Relaxed surfaces of GeGa3As2Sb (Imm2)

Miller indices refer to the conventional cell with roughly a = 4.1 Å, b = 28.6 Å, c = 5.8 Å. A slab's termination, or an adsorbate's site, needn't be the most stable one. Unless it was free, the lattice is the bulk crystal's, which may come from another functional.

A (010) slab (4 As, 6 Ga, 2 Ge and 2 Sb atoms), relaxed in r2SCAN+rVV10:
14
Lattice="4.0886 0 0 0 5.7639 0 0 0 26.4088" pbc="T T F"
Sb 0 4.425 6.832
Ga 2.044 3.087 7.649
Ga 0 5.68 9.19
As 2.044 1.318 9.264
As 0 4.206 11.201
Ga 2.044 2.768 11.263
Ge 2.044 1.294 13.204
Ge 0 5.659 13.204
Ga 2.044 2.768 15.146
As 0 4.206 15.208
As 2.044 1.318 17.145
Ga 0 5.68 17.219
Ga 2.044 3.087 18.76
Sb 0 4.425 19.576

A (172) slab (20 As, 30 Ga, 10 Ge and 10 Sb atoms), relaxed in r2SCAN+rVV10 with the first 14 atoms held:
70
Lattice="10.0045 0 0 -3.3103 16.5593 0 0 0 22.7599" pbc="T T F"
Ga 3.24 4.699 11.226
Ga 6.691 2.202 11.346
As 9.155 2.267 11.323
Sb 5.818 4.683 11.343
As -0.844 16.534 11.34
Ga 6.666 16.512 11.338
Sb 2.487 7.205 11.433
Ga -0.091 7.299 11.36
Ga 3.325 11.94 11.43
As 5.819 11.927 11.412
Ge 0.003 14.219 11.396
Ge 2.48 14.236 11.367
As -0.839 9.613 11.467
Ga 6.701 9.627 11.534
Sb 2.794 7.243 6.83
Ge 2.503 0.215 6.937
Sb -0.605 9.93 6.936
As 5.897 4.641 7.055
As 9.218 2.34 7.159
As 5.841 12.146 7.161
As 2.517 14.376 7.213
Ga 0.312 7.543 7.512
Ga 3.585 4.891 7.721
Ga 6.892 10.048 7.66
Ge 0.211 0.221 7.801
Ga 6.89 2.564 7.825
Ga 0.12 14.65 7.787
Ga 3.521 12.258 7.891
Ga 6.592 5.839 9.1
Ga 3.217 1.05 9.204
Sb -0.808 5.921 9.208
Ga 3.245 8.4 9.21
Ga 0.003 3.403 9.268
As 2.46 3.417 9.29
Sb 5.856 8.371 9.339
Ga 6.628 13.069 9.328
Ge 3.299 15.348 9.329
As 5.726 1.083 9.356
As 2.465 10.721 9.445
Ga -0.011 10.76 9.411
As -0.88 13.072 9.392
Ge 5.765 15.351 9.364
Ga 3.348 1.02 13.437
As 5.821 1.107 13.384
Ga -0.201 3.399 13.435
Sb 2.416 3.492 13.406
As 2.472 10.727 13.443
Ge -0.87 13.026 13.376
Ga 3.333 15.35 13.388
As 5.83 15.359 13.361
Sb -0.92 5.946 13.474
As 5.838 8.385 13.515
Ga -0.033 10.738 13.516
Ge 6.656 13.048 13.45
Ga 6.479 6.001 13.584
Ga 3.389 8.427 13.628
Ge 3.633 12.24 14.931
Ga 0.239 14.501 14.924
Ga 0.327 0.161 14.993
Ga 6.938 9.956 15.018
Ga 6.748 2.588 15.061
Ga 3.414 5.214 15.107
Ga 0.274 7.624 15.067
As 2.668 0.071 15.623
As 2.616 14.321 15.559
As 2.591 7.405 15.73
As -0.718 9.736 15.66
Ge 5.976 12.162 15.713
Sb 9.225 2.373 15.84
Sb 5.85 4.897 15.943

A (100) slab (20 As, 30 Ga, 10 Ge and 10 Sb atoms), relaxed in r2SCAN+rVV10:
70
Lattice="5.7639 0 0 0 28.7221 0 0 0 22.4572" pbc="T T F"
Sb 4.195 6.048 6.662
Sb 4.195 22.674 6.662
As 4.219 10.394 6.945
Ge 4.076 14.361 6.894
As 4.219 18.329 6.945
As 4.254 1.929 7.049
As 4.254 26.793 7.049
Ga 5.321 8.32 7.456
Ga 5.321 20.402 7.456
Ga 5.481 3.972 7.609
Ga 5.418 12.417 7.616
Ga 5.418 16.305 7.616
Ga 5.481 24.75 7.609
Ge 5.489 0 7.748
Ga 2.93 6.057 9.009
Ga 2.93 22.665 9.009
Sb 1.545 8.285 9.113
Ga 3.085 10.442 9.133
Ge 2.99 14.361 9.143
Ga 3.085 18.281 9.133
Sb 1.545 20.437 9.113
Ga 2.957 2.008 9.189
As 1.556 4.024 9.183
As 1.525 12.357 9.218
As 1.525 16.365 9.218
As 1.556 24.698 9.183
Ga 2.957 26.714 9.189
Ge 1.572 0 9.284
Ge 0.001 0 11.229
As 4.393 2.048 11.229
Ga 0.19 3.993 11.229
Sb 4.363 6.086 11.229
Ga 5.755 8.33 11.229
As 4.41 10.367 11.229
Ga 0.069 12.397 11.229
Ge 4.336 14.361 11.229
Ga 0.069 16.325 11.229
As 4.41 18.355 11.229
Ga 5.755 20.392 11.229
Sb 4.363 22.636 11.229
Ga 0.19 24.729 11.229
As 4.393 26.674 11.229
Ge 1.572 0 13.173
As 1.525 12.357 13.239
As 1.525 16.365 13.239
Ga 2.957 2.008 13.268
As 1.556 4.024 13.274
Sb 1.545 8.285 13.344
Ga 3.085 10.442 13.324
Ge 2.99 14.361 13.314
Ga 3.085 18.281 13.324
Sb 1.545 20.437 13.344
As 1.556 24.698 13.274
Ga 2.957 26.714 13.268
Ga 2.93 6.057 13.448
Ga 2.93 22.665 13.448
Ge 5.489 0 14.709
Ga 5.481 3.972 14.849
Ga 5.418 12.417 14.841
Ga 5.418 16.305 14.841
Ga 5.481 24.75 14.849
Ga 5.321 8.32 15.001
Ga 5.321 20.402 15.001
As 4.254 1.929 15.408
As 4.254 26.793 15.408
As 4.219 10.394 15.512
As 4.219 18.329 15.512
Ge 4.076 14.361 15.563
Sb 4.195 6.048 15.795
Sb 4.195 22.674 15.795

A (110) slab (24 As, 36 Ga, 12 Ge and 12 Sb atoms), relaxed in r2SCAN+rVV10:
84
Lattice="5.7639 0 0 0 29.0116 0 0 0 26.4234" pbc="T T F"
As 4.125 1.769 7.446
Sb 4.031 5.957 7.514
Sb 1.509 20.277 7.525
As 2.238 15.75 7.855
Ge 4.909 28.576 8.108
Ga 5.331 3.745 8.212
As 1.539 24.791 8.246
As 3.999 10.29 8.309
Ga 2.845 18.079 8.312
Ga 2.557 22.557 8.498
Ga 5.127 8.139 8.585
Ga 2.918 26.719 9.007
Ga 5.133 12.276 9.135
Ge 4.1 14.583 9.217
Ge 1.353 28.634 9.191
Ga 2.721 1.632 9.479
Ga 0.34 16.063 9.531
As 1.365 3.653 9.835
Ga 2.733 5.693 9.821
Ga 0.203 20.2 9.836
As 4.707 18.116 9.863
Sb 1.35 7.919 10.241
Sb 4.562 22.408 10.157
Ga 0.331 24.559 10.399
Ga 2.825 10.117 10.48
As 1.313 12.082 10.815
As 4.434 26.381 10.908
Ge 5.735 28.433 11.25
Ge 2.885 13.994 11.298
As 4.226 1.384 11.518
As 1.534 15.965 11.673
Ga 3.207 17.828 11.85
Ga 5.75 3.303 11.862
Sb 4.181 5.425 12.004
Sb 1.685 19.965 11.99
Ga 5.518 7.671 12.333
Ga 3.061 22.179 12.322
As 4.219 9.744 12.525
As 1.603 24.145 12.493
Ga 2.916 26.154 12.837
Ga 5.725 11.676 12.877
Ge 4.349 13.644 13.237
Ge 1.467 28.144 13.186
Ga 2.843 1.101 13.546
Ga 0.034 15.635 13.587
As 1.337 3.033 13.899
As 4.485 17.644 13.931
Ga 2.636 5.106 14.091
Ga 0.179 19.61 14.101
Sb 1.299 7.352 14.42
Sb 4.567 21.823 14.433
Ga 2.868 9.475 14.561
Ga 0.325 23.961 14.574
As 4.416 25.823 14.751
As 1.344 11.393 14.905
Ge 0.003 27.795 15.125
Ge 2.853 13.356 15.174
As 1.552 15.408 15.515
As 4.195 0.695 15.608
Ga 5.707 2.66 15.943
Ga 3.213 17.23 16.024
Sb 4.232 4.858 16.183
Sb 1.68 19.381 16.267
Ga 5.615 7.084 16.602
As 4.247 9.124 16.588
Ga 3.085 21.589 16.587
As 1.826 23.673 16.561
Ga 5.603 11.145 16.944
Ga 3.222 25.725 16.893
Ge 4.234 13.154 17.232
Ge 1.218 27.205 17.206
Ga 2.251 0.501 17.288
Ga 0.036 15.069 17.416
Ga 2.245 4.638 17.839
Ga 5.439 19.232 17.925
As 1.117 2.487 18.114
Ga 5.727 23.709 18.111
Ga 2.449 9.033 18.211
As 4.421 16.998 18.178
Ge 2.027 13.213 18.315
As 5.12 26.038 18.568
Sb 1.149 6.82 18.909
Sb 4.391 21.512 18.899
As 1.243 11.008 18.977
